Relaxed crystal structures

BiNiO3 (R3), relaxed in r2SCAN+U:
{"group": "R3", "cell": {"a": 5.439, "c": 14.418}, "sites": [["Bi", "3a", 0, 0, 0.293], ["Bi", "3a", 0, 0, 0.7797], ["Ni", "3a", 0, 0, 0.9945], ["Ni", "3a", 0, 0, 0.498], ["O", "9b", 0.0788, 0.356, 0.0638], ["O", "9b", 0.6518, 0.9657, 0.5688]]}

BiNi2ScO6 (R3), relaxed in r2SCAN+U:
{"group": "R3", "cell": {"a": 5.264, "c": 14.206}, "sites": [["Bi", "3a", 0, 0, 0.293], ["Sc", "3a", 0, 0, 0.7893], ["Ni", "3a", 0, 0, -0.0042], ["Ni", "3a", 0, 0, 0.4968], ["O", "9b", 0.0357, 0.3605, 0.0627], ["O", "9b", 0.6385, 0.9625, 0.5633]]}

Ni2CrVO6 (R3), relaxed in r2SCAN+U:
{"group": "R3", "cell": {"a": 4.955, "c": 13.721}, "sites": [["Ni", "3a", 0, 0, 0.354], ["Ni", "3a", 0, 0, 0.6491], ["Cr", "3a", 0, 0, 0.1478], ["V", "3a", 0, 0, 0.8505], ["O", "9b", 0.3311, 0.026, 0.2418], ["O", "9b", 0.6965, 0.9936, 0.7514]]}

NiVO3 (P-1), relaxed in r2SCANh:
{"group": "P-1", "cell": {"a": 5.339, "b": 5.468, "c": 5.363, "alpha": 55.15, "beta": 55.17, "gamma": 53.59}, "sites": [["Ni", "2i", 0.3516, 0.3478, 0.3518], ["V", "2i", 0.1385, 0.1428, 0.1613], ["O", "2i", 0.5526, 0.9593, 0.2287], ["O", "2i", 0.2224, 0.5726, 0.9436], ["O", "2i", 0.9377, 0.2353, 0.5636]]}

Ni3MnO6 (R3), relaxed in r2SCAN+U:
{"group": "R3", "cell": {"a": 4.873, "c": 13.536}, "sites": [["Ni", "3a", 0, 0, 0.355], ["Ni", "3a", 0, 0, 0.6434], ["Mn", "3a", 0, 0, 0.1567], ["Ni", "3a", 0, 0, 0.8407], ["O", "9b", 0.3159, 0.0216, 0.2444], ["O", "9b", 0.6878, 0.9841, 0.7549]]}

Ni5Mn3O12 (R-3), relaxed in r2SCAN+U:
{"group": "R-3", "cell": {"a": 9.782, "c": 13.578}, "sites": [["Ni", "6c", 0, 0, 0.3552], ["Ni", "18f", 0.5014, 0.0017, 0.3562], ["Ni", "6c", 0, 0, 0.159], ["Mn", "18f", 0.5009, 0.0016, 0.157], ["O", "18f", 0.8442, 0.9927, 0.2443], ["O", "18f", 0.3426, 0.9901, 0.2453], ["O", "18f", 0.8413, 0.4896, 0.244], ["O", "18f", 0.3428, 0.4893, 0.2448]]}

Ni3MnO6 (P-1), relaxed in r2SCANh:
{"group": "P-1", "cell": {"a": 4.844, "b": 7.174, "c": 5.285, "alpha": 83.19, "beta": 89.98, "gamma": 90.04}, "sites": [["Ni", "2i", 0.7507, 0.1048, 0.4611], ["Ni", "2i", 0.2495, 0.6073, 0.9629], ["Ni", "2i", 0.75, 0.9106, 0.0667], ["Mn", "2i", 0.2496, 0.4054, 0.566], ["O", "2i", 0.0545, 0.0028, 0.2287], ["O", "2i", 0.5559, 0.5053, 0.7301], ["O", "2i", 0.5835, 0.1419, 0.09], ["O", "2i", 0.0835, 0.6425, 0.5923], ["O", "2i", 0.6108, 0.8395, 0.3941], ["O", "2i", 0.1119, 0.3352, 0.8977]]}

Ni9MnTi6O24 (R3), relaxed in r2SCANh:
{"group": "R3", "cell": {"a": 9.943, "c": 13.675}, "sites": [["Ni", "3a", 0, 0, 0.353], ["Ni", "9b", 0.5043, 0.0065, 0.3514], ["Ni", "3a", 0, 0, 0.649], ["Ni", "9b", 0.4961, -0.0066, 0.6494], ["Ni", "3a", 0, 0, 0.8439], ["Ti", "9b", 0.4948, -0.0026, 0.8552], ["Mn", "3a", 0, 0, 0.1539], ["Ti", "9b", 0.5067, 0.0047, 0.1467], ["O", "9b", 0.8473, 0.9966, 0.2462], ["O", "9b", 0.3434, 0.9919, 0.2502], ["O", "9b", 0.8376, 0.4888, 0.2448], ["O", "9b", 0.3425, 0.4886, 0.2472], ["O", "9b", 0.1505, 0.0008, 0.7558], ["O", "9b", 0.6564, 0.0079, 0.7516], ["O", "9b", 0.1622, 0.5106, 0.7567], ["O", "9b", 0.6586, 0.512, 0.7547]]}

Ni5MnTi2O12 (P1), relaxed in r2SCANh:
{"group": "P1", "cell": {"a": 4.928, "b": 7.297, "c": 5.343, "alpha": 83.69, "beta": 89.94, "gamma": 90.2}, "sites": [["Ni", "1a", 0.75, 0.103, 0.456], ["Ni", "1a", 0.2465, 0.897, 0.5442], ["Ni", "1a", 0.2497, 0.6063, 0.9559], ["Ni", "1a", 0.7515, 0.3984, 0.0424], ["Ni", "1a", 0.749, 0.911, 0.0626], ["Mn", "1a", 0.2469, 0.0909, 0.9423], ["Ti", "1a", 0.2492, 0.3946, 0.5473], ["Ti", "1a", 0.7523, 0.6086, 0.449], ["O", "1a", 0.0513, 0.0021, 0.2311], ["O", "1a", 0.9441, 0.9962, 0.772], ["O", "1a", 0.5583, 0.507, 0.7331], ["O", "1a", 0.442, 0.4941, 0.2635], ["O", "1a", 0.5842, 0.1431, 0.0869], ["O", "1a", 0.4181, 0.8577, 0.911], ["O", "1a", 0.0867, 0.646, 0.5967], ["O", "1a", 0.913, 0.356, 0.4025], ["O", "1a", 0.6036, 0.8475, 0.3888], ["O", "1a", 0.3881, 0.1538, 0.6048], ["O", "1a", 0.1119, 0.3322, 0.9042], ["O", "1a", 0.8915, 0.6696, 0.0971]]}

Ni5MnTi2O12 (R3), relaxed in r2SCANh:
{"group": "R3", "cell": {"a": 4.936, "c": 27.149}, "sites": [["Ni", "3a", 0, 0, 0.1757], ["Ni", "3a", 0, 0, 0.3264], ["Ni", "3a", 0, 0, 0.6792], ["Ni", "3a", 0, 0, 0.8224], ["Ni", "3a", 0, 0, 0.4218], ["Mn", "3a", 0, 0, 0.0794], ["Ti", "3a", 0, 0, 0.5725], ["Ti", "3a", 0, 0, 0.9293], ["O", "9b", 0.6845, 0.9801, 0.1225], ["O", "9b", 0.3124, 0.0163, 0.3797], ["O", "9b", 0.6876, 0.9851, 0.6253], ["O", "9b", 0.3121, 0.0128, 0.8769]]}

Ni5MnTi2O12 (R3), relaxed in r2SCAN+U:
{"group": "R3", "cell": {"a": 4.966, "c": 27.272}, "sites": [["Ni", "3a", 0, 0, 0.1757], ["Ni", "3a", 0, 0, 0.3261], ["Ni", "3a", 0, 0, 0.679], ["Ni", "3a", 0, 0, 0.8222], ["Ni", "3a", 0, 0, 0.4218], ["Mn", "3a", 0, 0, 0.0792], ["Ti", "3a", 0, 0, 0.5724], ["Ti", "3a", 0, 0, 0.9291], ["O", "9b", 0.6857, 0.9803, 0.1225], ["O", "9b", 0.3129, 0.0161, 0.3794], ["O", "9b", 0.6881, 0.9852, 0.625], ["O", "9b", 0.3116, 0.0128, 0.8768]]}
